Relaxed structures: P63/mmc C(0001) on Fd-3m LaMg2(111)

19 cells of C(0001) on 3 of LaMg2(111), with [8-1-70] along [1-21]; the film is strained by +0.2% and +0.2% in the plane and +0.2% along its normal. The learned potential PET-MAD placed the film on the substrate, for up to three pairs of terminations. DFT then relaxed up to 6 Å on each side of the interface, with the rest of the substrate held and the rest of the film rigid, and the same atoms of each slab alone.

The interface (C152La18Mg36), relaxed in r2SCAN+rVV10:
206
Lattice="0 10.7273 0 -9.2902 -5.3637 0 0 0 40.32" pbc="T T F"
La -6.202 -0.009 7.318
La -3.106 5.355 7.318
La -0.009 10.718 7.318
Mg -6.2 3.571 7.642
Mg -0.007 3.571 7.642
Mg -3.103 8.934 7.642
La -6.191 -3.574 8.412
La -9.288 1.789 8.412
La -3.094 1.789 8.412
Mg -9.289 -3.576 10.254
Mg -7.743 -0.895 10.255
Mg -4.647 -0.898 10.26
Mg -1.55 -0.895 10.255
Mg -6.192 1.787 10.254
Mg -7.744 4.466 10.26
Mg -4.646 4.468 10.255
Mg -1.55 4.466 10.26
Mg -3.095 7.151 10.254
La -6.193 -3.576 12.139
La -3.097 1.788 12.139
La 0 7.152 12.139
Mg -6.193 0 12.771
Mg 0 0 12.771
Mg -3.097 5.364 12.771
La -3.097 -1.788 13.403
La -6.193 3.576 13.403
La 0 3.576 13.403
Mg -7.742 -4.47 15.3
Mg -6.193 -1.788 15.3
Mg -7.742 0.894 15.3
Mg -4.645 0.894 15.3
Mg -1.548 0.894 15.3
Mg -3.097 3.576 15.3
Mg -4.645 6.258 15.3
Mg -1.548 6.258 15.3
Mg 0 8.939 15.3
La -9.251 -1.809 17.384
La -6.157 3.553 17.38
La -3.062 8.922 17.375
Mg -9.287 1.789 17.808
Mg -3.094 1.791 17.809
Mg -6.19 7.152 17.809
La -6.229 0.024 18.368
La -0.034 0.027 18.369
La -3.129 5.387 18.376
Mg -7.738 -2.681 20.299
Mg -4.668 -2.666 20.264
Mg -3.119 0.022 20.266
Mg -7.767 2.697 20.271
Mg -4.646 2.686 20.295
Mg -1.574 2.688 20.27
Mg -6.213 5.389 20.268
Mg -0.016 5.384 20.266
Mg -1.541 8.053 20.287
C -7.996 -4.463 23.485
C -8.162 -3.054 23.481
C -5.716 -2.77 23.496
C -7.019 -2.201 23.485
C -4.574 -1.922 23.499
C -7.18 -0.792 23.489
C -4.741 -0.513 23.488
C -8.483 -0.224 23.499
C -2.294 -0.232 23.482
C -6.04 0.058 23.489
C -3.599 0.337 23.481
C -1.152 0.618 23.488
C -8.654 1.184 23.505
C -6.21 1.463 23.483
C -3.763 1.746 23.49
C -7.511 2.033 23.482
C -1.317 2.028 23.494
C -5.066 2.311 23.486
C -2.621 2.596 23.507
C -0.175 2.879 23.489
C -7.674 3.443 23.481
C -5.227 3.722 23.496
C -8.977 4.009 23.49
C -2.782 4.006 23.526
C -6.529 4.291 23.48
C -0.336 4.289 23.508
C -4.085 4.572 23.52
C -1.64 4.855 23.527
C -9.139 5.417 23.484
C -6.693 5.699 23.491
C -4.251 5.98 23.53
C -1.808 6.262 23.54
C -5.551 6.549 23.509
C -3.11 6.828 23.531
C -0.668 7.112 23.514
C -3.272 8.236 23.508
C -0.828 8.522 23.506
C -2.131 9.086 23.495
C -7.098 -3.787 26.822
C -8.403 -3.223 26.825
C -5.96 -2.94 26.825
C -8.562 -1.81 26.823
C -6.116 -1.527 26.824
C -3.674 -1.247 26.825
C -7.421 -0.965 26.823
C -4.977 -0.681 26.82
C -2.533 -0.402 26.823
C -7.589 0.447 26.826
C -5.142 0.732 26.825
C -8.895 1.011 26.825
C -2.7 1.01 26.824
C -6.448 1.293 26.82
C -0.254 1.296 26.819
C -4.003 1.579 26.822
C -1.56 1.856 26.826
C -9.055 2.423 26.825
C -6.611 2.706 26.825
C -4.163 2.991 26.825
C -7.915 3.269 26.822
C -1.718 3.27 26.825
C -5.469 3.55 26.824
C -3.022 3.836 26.829
C -0.578 4.114 26.829
C -8.074 4.682 26.82
C -5.63 4.963 26.825
C -3.184 5.248 26.829
C -6.934 5.528 26.824
C -0.743 5.526 26.828
C -4.49 5.809 26.83
C -2.045 6.096 26.832
C -4.656 7.222 26.827
C -2.21 7.508 26.826
C -3.516 8.068 26.827
C -1.069 8.351 26.827
C -1.227 9.764 26.822
C -0.088 10.611 26.824
C -8.266 -4.612 30.173
C -8.428 -3.2 30.173
C -5.984 -2.918 30.173
C -7.288 -2.353 30.173
C -4.843 -2.071 30.173
C -7.45 -0.942 30.173
C -5.006 -0.66 30.173
C -8.755 -0.377 30.173
C -2.561 -0.377 30.173
C -6.31 -0.095 30.173
C -3.865 0.187 30.173
C -1.42 0.47 30.173
C -8.917 1.034 30.173
C -6.473 1.317 30.173
C -4.028 1.599 30.173
C -7.777 1.881 30.173
C -1.583 1.881 30.173
C -5.332 2.164 30.173
C -2.887 2.446 30.173
C -0.442 2.728 30.173
C -7.939 3.293 30.173
C -5.495 3.575 30.173
C -9.244 3.857 30.173
C -3.05 3.857 30.173
C -6.799 4.14 30.173
C -0.605 4.139 30.173
C -4.354 4.422 30.173
C -1.909 4.704 30.173
C -6.962 5.551 30.173
C -4.517 5.833 30.173
C -2.072 6.116 30.173
C -5.821 6.398 30.173
C -3.376 6.68 30.173
C -0.931 6.963 30.173
C -3.539 8.092 30.173
C -1.094 8.374 30.173
C -2.398 8.939 30.173
C -0.116 10.632 30.173
C -7.142 -3.764 33.672
C -8.446 -3.2 33.672
C -6.001 -2.918 33.672
C -8.609 -1.788 33.672
C -6.164 -1.506 33.672
C -3.719 -1.224 33.672
C -7.468 -0.942 33.672
C -5.023 -0.659 33.672
C -2.578 -0.377 33.672
C -7.631 0.47 33.672
C -5.186 0.752 33.672
C -8.935 1.035 33.672
C -2.741 1.035 33.672
C -6.49 1.317 33.672
C -0.296 1.317 33.672
C -4.045 1.599 33.672
C -1.6 1.881 33.672
C -9.098 2.446 33.672
C -6.653 2.728 33.672
C -4.208 3.011 33.672
C -7.957 3.293 33.672
C -1.763 3.293 33.672
C -5.512 3.575 33.672
C -3.067 3.857 33.672
C -0.623 4.14 33.672
C -8.12 4.705 33.672
C -5.675 4.987 33.672
C -3.23 5.269 33.672
C -6.979 5.551 33.672
C -0.785 5.551 33.672
C -4.534 5.833 33.672
C -2.089 6.116 33.672
C -4.697 7.245 33.672
C -2.252 7.528 33.672
C -3.556 8.092 33.672
C -1.111 8.374 33.672
C -1.274 9.786 33.672
C -0.133 10.633 33.672
